Relaxed structures from a DFT study of a Si dangling bond (backed by one Ge, one O and one Si) near the interface of HfO2/SiO2 on Si0.5Ge0.5(001) strained to Si

They can include metastable forms and reference structures, such as a clean host or a free molecule. Learned potentials proposed many of the starting structures, and made any amorphous part.

A reaction's end (Ge40H5Hf33O130Si82, net moment 1 μB), relaxed in r2SCAN:
290
Lattice="10.8885 0 0 0 10.8885 0 1.0953 -0.3708 38.3968" pbc="T T T"
O 2.838 2.741 0.01
O 8.307 8.114 0.058
Si 9.457 9.26 0.147
Si 4.03 3.848 0.168
Si 4.037 9.439 0.241
Si 1.585 1.735 0.274
Si 1.961 7.039 0.252
Si 7.481 1.799 0.433
Si 9.111 3.609 0.444
Si 7.209 6.956 0.351
Si 0.195 8.095 1.448
Si 2.816 0.089 1.505
Si 5.64 2.737 1.548
Ge 5.599 8.211 1.542
Si 8.472 0.034 1.576
Si 3.021 5.476 1.584
Ge 0.064 2.788 1.684
Si 8.3 5.4 1.689
Si 4.247 1.371 2.917
Si 9.752 6.779 2.947
Ge 1.53 9.505 2.896
Ge 7.011 9.595 2.95
Ge 1.544 4.186 2.987
Ge 4.307 6.824 3.042
Ge 9.743 1.309 3.117
Ge 6.921 4.078 3.073
Si 2.908 2.735 4.313
Si 8.376 8.161 4.304
Si 5.576 0.015 4.351
Si 8.35 2.725 4.427
Si 0.163 5.482 4.417
Si 2.916 8.216 4.364
Ge 5.627 5.469 4.509
Ge 0.245 10.83 4.464
Ge 6.97 1.349 5.769
Ge 1.607 1.401 5.813
Ge 4.18 4.078 5.812
Si 9.714 4.089 5.799
Ge 1.563 6.839 5.769
Ge 7.059 6.867 5.833
Si 4.266 9.544 5.784
Ge 9.664 9.492 5.803
Si 2.946 0.013 7.201
Si 8.345 0.017 7.183
Ge 5.61 2.728 7.196
Si 11.052 2.725 7.194
Si 8.389 5.444 7.205
Si 2.894 5.495 7.204
Si 5.609 8.19 7.199
Ge 11.067 8.156 7.224
Ge 4.261 1.375 8.644
Si 9.691 1.359 8.576
Ge 1.548 4.107 8.581
Ge 6.992 4.108 8.61
Si 4.268 6.811 8.591
Ge 7.014 9.536 8.594
Ge 1.562 9.556 8.611
Ge 9.692 6.799 8.658
Ge 5.673 0.021 10.046
Si 10.999 -0.017 9.973
Si 8.339 2.696 9.979
Si 2.941 2.807 10.002
Si 5.592 5.451 10.001
Si 2.942 8.172 9.982
Si 8.353 8.196 10.041
Ge 11.077 5.434 10.067
Ge 1.542 1.37 11.245
Ge 9.62 4.065 11.418
Ge 6.968 6.806 11.398
Ge 1.588 6.853 11.433
Ge 4.295 9.514 11.419
Ge 7.033 1.39 11.506
Si 4.295 4.116 11.455
Si 9.682 9.541 11.452
Si 2.92 0.086 12.653
Ge 11.043 2.639 12.715
Si 2.972 5.511 12.828
Si 8.299 5.465 12.826
Si 11.054 8.189 12.81
Si 8.335 -0.05 12.922
Si 5.62 2.747 12.884
Ge 5.665 8.17 12.918
Ge 1.549 4.075 14.024
Ge 1.613 9.609 14.047
Si 4.241 1.313 14.162
Si 9.691 6.82 14.17
Ge 9.742 1.286 14.266
Ge 6.963 4.121 14.322
Ge 4.204 6.876 14.386
Ge 7.029 9.522 14.483
Si 2.637 2.51 15.379
Si 10.896 5.222 15.357
Si 0.542 0.191 15.526
Si 8.7 2.978 15.503
Si 3.263 8.79 15.538
Si 5.051 10.439 15.523
Si 5.839 5.77 15.662
Si 8.258 7.831 15.774
O 1.565 1.401 15.928
O 9.814 4.108 15.959
O 7.052 6.779 16.084
H 0.759 5.872 16.453
O 3.099 3.301 16.724
O 8.167 2.213 16.841
H 5.29 0.033 16.915
O 11.208 10.274 16.939
O 2.497 8.683 17.014
O 5.126 5.419 17.08
O 8.95 8.061 17.254
Si 1.297 9.368 17.888
Si 7.877 2.723 18.349
Si 2.615 3.364 18.27
O 6.497 3.564 18.255
O 10.054 5.899 18.329
O 1.092 3.966 18.379
Si 5.325 4.653 18.478
Si 9.811 7.49 18.519
O 11.246 8.234 18.556
O 9.256 3.458 18.828
O 2.699 1.879 18.882
O 3.838 4.196 18.97
Si 10.534 4.48 18.974
O 1.98 10.247 19.061
O 7.471 1.5 19.297
O 5.946 5.587 19.646
Si 2.094 0.763 19.865
O 9.024 7.742 19.947
O 0.597 1.296 20.23
O 6.696 10.074 20.315
O 10.768 4.724 20.545
Si 7.561 0.549 20.587
O 9.159 0.265 20.765
Si 6.416 5.192 21.148
O 2.967 0.598 21.21
Si 10.417 1.042 21.389
O 7.864 4.535 21.399
Si 9.229 7.996 21.543
Hf 6.031 8.805 21.648
O 5.32 4.154 21.782
O 6.418 6.666 21.85
O 10.406 8.953 21.897
O 7.108 1.216 21.979
O 3.291 5.761 21.995
O 10.057 2.424 22.236
Hf 9.752 4.472 22.155
O 4.178 8.237 22.208
O 9.353 6.585 22.398
O 7.895 8.579 22.38
O 2.881 3.149 22.507
Si 3.922 4.369 22.531
O 1.582 7.696 22.48
O 11.065 0.283 22.669
Si 3.047 7.189 22.7
O 5.423 10.284 22.908
Hf 3.179 1.04 23.125
Hf 0.722 9.235 23.448
O 11.324 4.821 23.474
O 2.612 9.959 23.616
Hf 7.62 6.647 23.665
Hf 6.61 0.857 23.868
O 4.935 1.966 23.915
O 1.617 1.816 24.065
O 3.872 4.607 24.187
O 6.505 5.018 24.15
Hf 10.463 1.544 24.292
O 8.438 1.989 24.338
O 8.893 4.873 24.278
O 3.381 7.214 24.375
O 5.915 7.626 24.369
Hf 1.875 3.832 24.505
Hf 4.469 9.2 24.456
O 11.494 7.832 24.986
Hf 10.463 6.036 25.067
O 8.766 7.46 25.119
O 10.663 10.604 25.062
O 6.251 10.155 25.222
Hf 7.534 3.614 25.342
Hf 5.074 5.933 25.314
O 3.747 0.342 25.383
O 11.029 3.081 25.589
O 1.413 5.485 25.796
O 6.612 1.679 25.877
Hf 4.574 2.207 26.051
O 2.747 3.014 26.23
O 5.619 4.019 26.26
Hf 2.188 7.323 26.338
O 3.747 8.779 26.357
O 6.733 6.278 26.654
O 3.794 6.032 26.837
O 9.822 5.999 26.94
O 8.633 9.772 26.855
Hf 6.849 -0.241 27.088
Hf 8.331 7.59 27.116
Hf 10.553 10.424 27.116
O 1.486 0.779 27.175
O 8.027 3.764 27.235
O 1.311 9.124 27.195
Hf 3.051 10.479 27.231
O 9.953 1.457 27.357
Hf 0.971 2.72 27.489
O 4.72 0.895 27.679
O 6.521 8.822 27.886
Hf 6.541 4.922 28.224
O 1.976 6.907 28.395
O 10.005 7.948 28.352
O 7.296 1.137 28.52
O 10.42 3.919 28.531
O 2.271 3.799 28.648
Hf 8.906 2.501 28.701
O 4.936 3.674 28.784
Hf 3.412 5.478 28.821
O 8.057 6.174 28.879
Hf 9.99 5.86 29.085
O 5.257 6.397 29.18
O 2.811 9.714 29.19
O 10.652 10.338 29.198
Hf 0.867 8.516 29.304
Hf 5.627 1.882 29.534
O 0.955 1.875 29.666
O 7.33 3.472 29.733
Hf 5.799 8.338 29.722
O 5.439 10.493 29.987
O 3.756 1.511 30.223
O 11.111 6.942 30.443
Hf 2.386 2.977 30.529
O 9.31 1.884 30.597
O 2.939 5.124 30.707
O 7.432 8.226 30.675
Hf 3.631 10.367 30.847
Hf 10.929 0.498 30.905
O 9.568 4.675 31.066
O 4.454 8.488 31.239
O 0.96 9.373 31.207
O 5.882 2.497 31.568
Hf 7.963 3.241 31.721
O 1.961 0.886 31.922
O 1.089 3.703 31.976
Si 7.76 8.401 32.247
Si 10.61 4.515 32.282
O 3.537 3.392 32.393
O 7.096 4.913 32.407
O 9.222 7.848 32.512
Hf 11.217 7.881 32.472
O 9.914 0.09 32.6
O 2.435 7.23 32.6
O 7.495 9.943 32.644
Si 4.858 2.599 32.839
Hf 2.553 5.204 32.784
O 11.27 5.825 32.949
O 7.839 1.7 32.951
O 3.195 9.843 33.003
O 6.556 7.574 33.051
Si 8.443 0.242 33.245
O 4.277 1.115 33.203
Si 2.757 0.484 33.307
O 4.754 5.963 33.278
Hf 4.103 7.982 33.314
O 9.791 3.588 33.376
Si 6.405 5.937 33.412
O 5.46 3.314 34.177
O 11.219 8.721 34.27
H 5.645 9.618 34.513
O 1.939 0.781 34.631
O 2.461 5.189 34.748
O 7.205 5.84 34.833
O 8.287 0.062 34.869
Si 10.004 3.435 35.039
H 5.202 9.357 35.063
O 3.426 7.609 35.156
O 11.526 2.881 35.392
O 8.804 2.512 35.569
O 9.665 4.916 35.574
O 9.273 7.469 35.574
O 3.505 2.534 35.655
Si 5.132 2.791 35.704
Si 10.775 8.132 35.698
O 6.214 1.559 35.833
Si 1.973 1.953 35.761
Si 8.511 6.054 35.788
Si 2.453 6.44 35.769
Si 7.829 1.242 35.875
O 11.833 6.963 36.058
O 10.838 9.206 36.949
O 5.465 3.784 36.959
O 1.881 1.249 37.218
O 2.884 5.877 37.235
O 7.907 5.952 37.294
O 8.163 0.782 37.376
H 10.682 3.655 37.508
O 4 7.946 38.236

A reaction's end (Ge40H5Hf33O130Si82, net moment 1 μB), relaxed in r2SCAN:
290
Lattice="10.8885 0 0 0 10.8885 0 1.0953 -0.3708 38.3968" pbc="T T T"
O 2.833 2.717 0.057
Si 4.021 3.83 0.142
O 8.297 8.098 0.121
Si 9.454 9.237 0.148
Si 1.576 1.704 0.249
Si 1.938 6.995 0.22
Si 4.012 9.392 0.188
Si 7.198 6.93 0.343
Si 7.484 1.778 0.404
Si 9.115 3.595 0.432
Si 2.819 0.051 1.481
Si 5.638 2.715 1.533
Si 0.192 8.067 1.452
Ge 5.58 8.198 1.524
Si 8.461 0.016 1.577
Si 3.008 5.45 1.579
Ge 0.059 2.761 1.679
Si 8.296 5.375 1.692
Si 4.239 1.345 2.893
Si 9.746 6.757 2.941
Ge 1.527 9.484 2.878
Ge 6.995 9.571 2.936
Ge 1.538 4.16 2.976
Ge 4.295 6.815 3.016
Ge 9.732 1.292 3.109
Ge 6.909 4.053 3.061
Si 5.566 -0.005 4.345
Si 2.902 2.707 4.307
Si 8.365 8.14 4.3
Si 8.34 2.708 4.436
Si 0.153 5.454 4.414
Si 2.907 8.196 4.369
Ge 5.613 5.457 4.497
Ge 0.242 10.808 4.457
Ge 6.96 1.323 5.763
Ge 1.598 1.379 5.807
Ge 4.174 4.06 5.796
Si 9.707 4.07 5.8
Ge 1.554 6.811 5.759
Ge 7.046 6.844 5.825
Si 4.259 9.526 5.779
Ge 9.659 9.473 5.789
Si 2.938 -0.008 7.205
Si 8.339 -0.006 7.188
Ge 5.603 2.712 7.198
Si 11.045 2.704 7.198
Si 8.377 5.423 7.209
Si 2.887 5.472 7.209
Ge 11.06 8.136 7.225
Si 5.601 8.171 7.2
Si 9.683 1.339 8.576
Ge 4.252 1.359 8.639
Ge 1.54 4.085 8.581
Ge 6.984 4.088 8.612
Si 4.261 6.792 8.59
Ge 1.554 9.535 8.611
Ge 7.006 9.513 8.593
Ge 9.682 6.782 8.654
Si 10.991 -0.037 9.979
Si 8.332 2.676 9.988
Si 2.932 2.787 10.014
Si 5.585 5.432 10.009
Si 2.934 8.152 9.988
Ge 5.666 0.005 10.052
Ge 11.069 5.417 10.075
Si 8.345 8.175 10.054
Ge 1.534 1.348 11.249
Ge 9.612 4.049 11.421
Ge 1.581 6.836 11.437
Ge 6.96 6.784 11.406
Ge 4.289 9.496 11.418
Ge 7.025 1.371 11.513
Si 4.289 4.099 11.463
Si 9.675 9.524 11.457
Si 2.913 0.068 12.668
Ge 11.037 2.621 12.729
Si 8.289 5.443 12.847
Si 2.964 5.495 12.838
Si 11.047 8.169 12.819
Si 8.327 -0.069 12.931
Si 5.615 2.731 12.897
Ge 5.66 8.155 12.929
Ge 1.541 4.06 14.03
Ge 1.605 9.588 14.053
Si 4.234 1.299 14.171
Si 9.686 6.802 14.178
Ge 9.733 1.268 14.271
Ge 6.952 4.099 14.343
Ge 4.195 6.865 14.391
Ge 7.024 9.504 14.492
Si 2.63 2.501 15.395
Si 10.892 5.206 15.373
Si 0.534 0.171 15.539
Si 8.692 2.951 15.529
Si 5.049 10.429 15.534
Si 3.254 8.78 15.554
Si 5.826 5.757 15.682
Si 8.259 7.814 15.79
O 1.555 1.385 15.917
O 9.808 4.088 15.95
O 7.049 6.762 16.073
H 0.762 5.856 16.461
O 3.084 3.296 16.73
H 5.298 0.022 16.922
O 8.174 2.178 16.859
O 11.204 10.254 16.941
O 2.492 8.677 17.021
O 5.1 5.43 17.089
O 8.952 8.05 17.255
Si 1.293 9.36 17.912
O 6.501 3.579 18.192
Si 2.606 3.355 18.288
O 10.047 5.887 18.316
Si 7.866 2.72 18.366
O 1.085 3.964 18.378
Si 5.325 4.649 18.488
Si 9.806 7.475 18.536
O 11.245 8.215 18.551
O 9.253 3.453 18.817
O 2.687 1.864 18.875
O 3.84 4.181 18.969
Si 10.527 4.477 18.992
O 1.974 10.247 19.066
O 7.42 1.523 19.321
O 5.958 5.575 19.642
Si 2.09 0.761 19.889
O 9.016 7.742 19.944
O 0.593 1.296 20.234
O 6.683 10.079 20.324
O 10.763 4.733 20.55
Si 7.544 0.553 20.606
O 9.15 0.291 20.735
O 2.97 0.599 21.218
Si 6.426 5.203 21.16
Si 10.402 1.053 21.395
O 7.87 4.533 21.384
Si 9.228 8.009 21.547
Hf 6.02 8.822 21.685
O 5.319 4.171 21.778
O 6.437 6.683 21.836
O 10.418 8.962 21.863
O 7.11 1.211 22.001
O 3.283 5.767 21.986
O 4.162 8.238 22.126
O 10.051 2.439 22.229
Hf 9.75 4.482 22.181
O 9.35 6.597 22.389
O 7.907 8.601 22.387
O 2.893 3.151 22.504
Si 3.92 4.382 22.533
O 1.575 7.703 22.472
O 11.037 0.288 22.671
Si 3.046 7.205 22.679
O 5.395 10.307 22.928
Hf 3.192 1.048 23.147
Hf 0.717 9.241 23.445
O 11.329 4.83 23.47
O 2.606 9.962 23.612
Hf 7.627 6.676 23.676
Hf 6.609 0.864 23.901
O 4.939 1.985 23.931
O 1.614 1.821 24.056
O 6.509 5.046 24.132
O 3.868 4.631 24.182
Hf 10.462 1.552 24.311
O 8.437 2.002 24.337
O 8.896 4.885 24.268
O 5.912 7.661 24.335
O 3.392 7.247 24.352
Hf 1.877 3.84 24.512
Hf 4.454 9.229 24.487
O 11.494 7.839 24.979
Hf 10.465 6.042 25.081
O 8.775 7.473 25.125
O 10.664 10.607 25.055
O 6.247 10.165 25.242
Hf 7.525 3.629 25.338
Hf 5.076 5.954 25.303
O 3.743 0.349 25.377
O 11.035 3.098 25.586
O 1.424 5.498 25.791
O 6.614 1.693 25.886
Hf 4.578 2.218 26.075
O 2.751 3.024 26.227
O 5.614 4.036 26.234
Hf 2.187 7.335 26.341
O 3.748 8.791 26.372
O 6.736 6.287 26.634
O 3.799 6.053 26.822
O 9.835 6.01 26.948
O 8.629 9.782 26.855
Hf 6.838 -0.253 27.121
Hf 8.331 7.6 27.132
Hf 10.546 10.442 27.118
O 1.487 0.793 27.165
O 8.026 3.778 27.221
O 1.306 9.135 27.191
O 9.949 1.478 27.333
Hf 3.04 10.486 27.257
Hf 0.974 2.733 27.508
O 4.721 0.887 27.677
O 6.54 8.803 27.9
Hf 6.539 4.932 28.219
O 1.978 6.923 28.385
O 9.992 7.954 28.367
O 7.302 1.146 28.515
O 10.415 3.934 28.531
O 2.278 3.813 28.647
Hf 8.904 2.514 28.692
O 4.943 3.662 28.749
Hf 3.41 5.493 28.814
O 8.054 6.179 28.869
Hf 9.99 5.87 29.108
O 5.263 6.395 29.175
O 2.806 9.722 29.204
O 10.642 10.362 29.173
Hf 0.854 8.533 29.307
Hf 5.63 1.883 29.535
O 0.952 1.898 29.638
O 7.331 3.489 29.724
Hf 5.823 8.33 29.76
O 5.462 10.489 29.958
O 3.761 1.516 30.22
O 11.135 6.946 30.44
Hf 2.386 2.992 30.544
O 9.3 1.897 30.586
O 2.951 5.149 30.693
O 7.472 8.197 30.677
Hf 10.93 0.521 30.898
Hf 3.664 10.363 30.858
O 9.568 4.693 31.078
O 0.9 9.41 31.183
O 4.509 8.514 31.283
O 5.897 2.474 31.56
Hf 7.969 3.244 31.717
O 1.916 0.968 31.903
O 1.101 3.752 31.96
Si 7.817 8.396 32.25
Si 10.625 4.548 32.29
O 3.567 3.437 32.365
O 7.087 4.893 32.419
O 9.273 7.841 32.525
Hf 11.287 7.909 32.489
O 9.968 0.167 32.628
O 2.42 7.286 32.627
O 7.585 9.957 32.577
Si 4.844 2.586 32.81
Hf 2.598 5.304 32.772
O 3.045 9.84 32.9
O 7.856 1.719 32.972
O 11.265 5.853 32.97
O 4.23 1.11 33.147
O 6.623 7.563 33.053
Si 8.475 0.256 33.232
Si 2.71 0.479 33.267
O 4.772 6.002 33.317
O 9.812 3.6 33.383
Si 6.416 5.948 33.409
Hf 4.224 8.101 33.442
O 5.453 3.272 34.167
O 11.218 8.738 34.305
H 5.133 9.457 34.347
O 1.922 0.78 34.615
O 2.423 5.129 34.744
O 7.212 5.811 34.84
O 8.318 0.056 34.859
Si 10.01 3.431 35.032
O 3.392 7.551 35.194
O 11.52 2.871 35.427
O 8.815 2.509 35.592
O 9.673 4.903 35.603
O 9.263 7.462 35.614
Si 1.969 1.939 35.74
O 3.509 2.5 35.686
Si 5.132 2.761 35.683
Si 2.419 6.386 35.749
Si 10.772 8.11 35.7
Si 7.841 1.227 35.85
Si 8.512 6.037 35.779
O 6.232 1.558 35.866
O 11.805 6.928 36.089
O 5.445 3.766 36.954
O 10.833 9.182 36.973
O 1.871 1.232 37.214
O 2.83 5.806 37.241
O 7.907 5.927 37.3
H 5.708 9.565 37.344
O 8.176 0.753 37.365
H 10.709 3.669 37.517
O 3.988 7.888 38.228

A reaction's end (Ge40H5Hf33O130Si82, net moment 1 μB), relaxed in HSE06:
290
Lattice="10.8885 0 0 0 10.8885 0 1.0953 -0.3708 38.3968" pbc="T T T"
O 2.842 2.727 0.028
O 8.311 8.106 0.077
Si 4.028 3.835 0.175
Si 9.459 9.25 0.154
Si 1.59 1.721 0.281
Si 1.961 7.039 0.252
Si 4.035 9.436 0.25
Si 7.476 1.791 0.445
Si 7.21 6.952 0.357
Si 9.103 3.599 0.46
Si 2.816 0.084 1.516
Si 0.195 8.087 1.453
Ge 5.597 8.204 1.546
Si 8.47 0.024 1.576
Si 5.637 2.729 1.558
Si 3.018 5.469 1.58
Ge 0.062 2.778 1.685
Si 8.297 5.395 1.695
Si 4.246 1.364 2.923
Si 9.753 6.772 2.947
Ge 1.527 9.497 2.898
Ge 1.542 4.181 2.984
Ge 4.305 6.814 3.041
Ge 7.009 9.589 2.951
Ge 9.741 1.299 3.117
Ge 6.917 4.072 3.076
Si 2.906 2.729 4.31
Si 8.376 8.153 4.3
Si 5.574 0.008 4.352
Si 8.351 2.72 4.424
Si 0.16 5.473 4.416
Si 2.916 8.21 4.362
Ge 5.624 5.463 4.511
Ge 0.245 10.821 4.465
Ge 6.97 1.343 5.766
Ge 1.605 1.396 5.811
Ge 4.175 4.072 5.811
Si 9.713 4.082 5.796
Ge 1.562 6.832 5.764
Ge 7.058 6.862 5.831
Si 4.264 9.538 5.781
Ge 9.661 9.485 5.801
Si 2.947 0.007 7.196
Si 8.344 0.013 7.178
Ge 5.608 2.722 7.191
Si 11.048 2.72 7.19
Si 8.389 5.437 7.201
Si 2.892 5.492 7.201
Ge 11.065 8.149 7.219
Si 5.607 8.186 7.194
Ge 4.26 1.37 8.64
Si 9.689 1.354 8.569
Ge 1.545 4.102 8.575
Ge 6.991 4.102 8.604
Si 4.266 6.807 8.584
Ge 7.013 9.532 8.588
Ge 1.561 9.551 8.605
Ge 9.691 6.793 8.654
Ge 5.673 0.017 10.04
Si 10.996 -0.022 9.963
Si 8.339 2.69 9.971
Si 2.94 2.805 9.994
Si 5.589 5.447 9.991
Si 2.943 8.168 9.974
Si 8.352 8.193 10.033
Ge 11.077 5.428 10.063
Ge 1.54 1.366 11.233
Si 4.293 4.114 11.444
Ge 9.618 4.06 11.411
Ge 6.965 6.803 11.386
Ge 1.589 6.851 11.425
Ge 4.295 9.51 11.413
Si 9.681 9.539 11.441
Ge 7.032 1.386 11.5
Si 2.921 0.086 12.64
Ge 11.04 2.631 12.705
Si 2.976 5.511 12.818
Si 8.296 5.466 12.811
Si 11.05 8.187 12.797
Si 8.335 -0.057 12.91
Si 5.615 2.745 12.871
Ge 5.666 8.166 12.909
Ge 1.549 4.073 14.006
Ge 1.613 9.606 14.031
Si 4.238 1.312 14.149
Si 9.686 6.82 14.154
Ge 9.739 1.28 14.256
Ge 6.959 4.123 14.302
Ge 4.206 6.875 14.38
Ge 7.03 9.516 14.471
Si 10.889 5.219 15.333
Si 2.635 2.509 15.365
Si 0.546 0.19 15.511
Si 8.693 2.979 15.483
Si 3.266 8.792 15.52
Si 5.053 10.438 15.502
Si 5.847 5.77 15.654
Si 8.26 7.829 15.765
O 1.563 1.401 15.904
O 9.805 4.108 15.925
O 7.056 6.778 16.073
H 0.744 5.863 16.435
O 3.087 3.297 16.713
O 8.155 2.225 16.824
H 5.293 0.028 16.893
O 11.22 10.276 16.924
O 2.507 8.691 16.999
O 5.144 5.406 17.071
O 8.957 8.059 17.242
Si 1.308 9.374 17.871
Si 7.878 2.724 18.335
Si 2.608 3.369 18.257
O 6.489 3.548 18.267
O 10.068 5.91 18.326
O 1.091 3.978 18.372
Si 5.326 4.644 18.471
Si 9.822 7.499 18.507
O 11.255 8.243 18.536
O 9.252 3.474 18.799
O 2.683 1.889 18.875
O 3.835 4.197 18.949
Si 10.532 4.487 18.963
O 1.989 10.252 19.044
O 7.499 1.493 19.281
O 5.942 5.577 19.64
Si 2.089 0.765 19.852
O 9.045 7.756 19.937
O 0.589 1.277 20.222
O 6.694 10.079 20.299
O 10.751 4.711 20.535
Si 7.561 0.548 20.575
O 9.153 0.26 20.774
Si 6.405 5.192 21.145
O 2.961 0.611 21.195
Si 10.414 1.037 21.386
O 7.849 4.538 21.409
Si 9.228 7.992 21.536
Hf 6.027 8.803 21.625
O 5.306 4.164 21.781
O 6.404 6.665 21.84
O 10.394 8.945 21.925
O 7.098 1.215 21.961
O 3.282 5.772 22.001
Hf 9.743 4.471 22.149
O 10.057 2.419 22.229
O 4.182 8.241 22.207
O 9.343 6.579 22.382
O 7.886 8.565 22.357
O 2.875 3.164 22.511
Si 3.914 4.382 22.534
O 1.589 7.714 22.478
O 11.064 0.283 22.664
Si 3.049 7.201 22.7
O 5.446 10.267 22.904
Hf 3.163 1.05 23.11
O 11.304 4.815 23.475
Hf 0.726 9.243 23.451
O 2.621 9.97 23.607
Hf 7.611 6.647 23.653
Hf 6.607 0.86 23.852
O 4.92 1.95 23.901
O 1.608 1.829 24.05
O 3.868 4.616 24.186
O 6.501 5.024 24.156
Hf 10.462 1.553 24.281
O 8.432 1.996 24.33
O 8.883 4.878 24.27
O 3.381 7.225 24.372
O 5.912 7.622 24.374
Hf 1.869 3.841 24.506
Hf 4.474 9.206 24.452
O 11.491 7.838 24.985
Hf 10.454 6.042 25.059
O 8.76 7.451 25.111
O 10.666 10.62 25.061
O 6.249 10.168 25.22
Hf 7.527 3.621 25.343
Hf 5.074 5.933 25.32
O 3.74 0.344 25.39
O 11.031 3.077 25.588
O 1.406 5.495 25.782
O 6.603 1.69 25.855
Hf 4.567 2.202 26.034
O 2.741 3.016 26.22
O 5.614 4.02 26.261
Hf 2.186 7.328 26.335
O 3.738 8.787 26.35
O 6.729 6.279 26.66
O 3.786 6.04 26.836
O 8.638 9.774 26.85
O 9.817 6.006 26.935
Hf 6.856 -0.236 27.082
Hf 8.333 7.588 27.112
Hf 10.558 10.437 27.114
O 1.487 0.782 27.182
O 8.014 3.764 27.238
O 1.311 9.13 27.197
Hf 3.051 10.481 27.235
O 9.958 1.464 27.367
Hf 0.968 2.72 27.49
O 4.72 0.909 27.672
O 6.531 8.834 27.889
Hf 6.542 4.929 28.229
O 1.973 6.91 28.39
O 10.006 7.94 28.35
O 7.29 1.148 28.508
O 10.415 3.923 28.528
O 2.272 3.798 28.646
Hf 8.902 2.507 28.702
O 4.94 3.691 28.8
Hf 3.411 5.48 28.819
O 8.058 6.18 28.876
Hf 9.991 5.867 29.078
O 5.25 6.411 29.177
O 2.812 9.716 29.196
O 10.655 10.336 29.192
Hf 0.866 8.518 29.3
Hf 5.625 1.887 29.531
O 0.954 1.879 29.676
O 7.329 3.471 29.738
Hf 5.803 8.35 29.723
O 5.434 10.498 29.975
O 3.759 1.516 30.224
O 11.108 6.945 30.438
Hf 2.387 2.982 30.529
O 9.301 1.876 30.59
O 2.929 5.12 30.701
O 7.43 8.242 30.682
Hf 3.635 10.375 30.848
Hf 10.924 0.496 30.901
O 9.576 4.656 31.085
O 4.465 8.505 31.245
O 0.945 9.371 31.203
O 5.889 2.489 31.574
Hf 7.965 3.239 31.725
O 1.964 0.875 31.921
O 1.103 3.701 31.987
Si 7.769 8.408 32.25
Si 10.623 4.505 32.296
O 3.551 3.402 32.382
O 7.102 4.908 32.422
O 9.229 7.854 32.505
Hf 11.219 7.877 32.471
O 9.919 0.096 32.599
O 2.446 7.232 32.598
O 7.508 9.945 32.658
Si 4.859 2.599 32.838
Hf 2.562 5.208 32.782
O 11.283 5.823 32.94
O 7.855 1.703 32.956
O 3.204 9.848 33.004
O 6.573 7.575 33.053
O 4.269 1.12 33.198
Si 8.454 0.246 33.251
Si 2.756 0.484 33.307
O 4.771 5.975 33.284
Hf 4.109 7.984 33.315
O 9.82 3.586 33.401
Si 6.42 5.942 33.419
O 5.452 3.304 34.183
O 11.215 8.709 34.274
O 1.94 0.785 34.628
H 5.66 9.593 34.565
O 2.472 5.201 34.745
O 7.217 5.847 34.838
O 8.299 0.067 34.874
Si 10.021 3.43 35.061
H 5.2 9.333 35.104
O 3.434 7.616 35.155
O 11.539 2.876 35.423
O 8.824 2.503 35.582
O 9.666 4.906 35.595
O 9.286 7.457 35.586
O 3.513 2.516 35.667
Si 5.136 2.779 35.709
Si 10.783 8.126 35.704
O 6.228 1.558 35.83
Si 1.982 1.94 35.773
Si 8.518 6.049 35.799
Si 2.466 6.448 35.767
Si 7.841 1.242 35.881
O 11.848 6.966 36.06
O 5.465 3.763 36.969
O 10.84 9.193 36.959
O 1.899 1.225 37.223
O 2.894 5.888 37.233
O 7.909 5.954 37.3
O 8.159 0.786 37.385
H 10.666 3.646 37.523
O 3.993 7.951 38.253
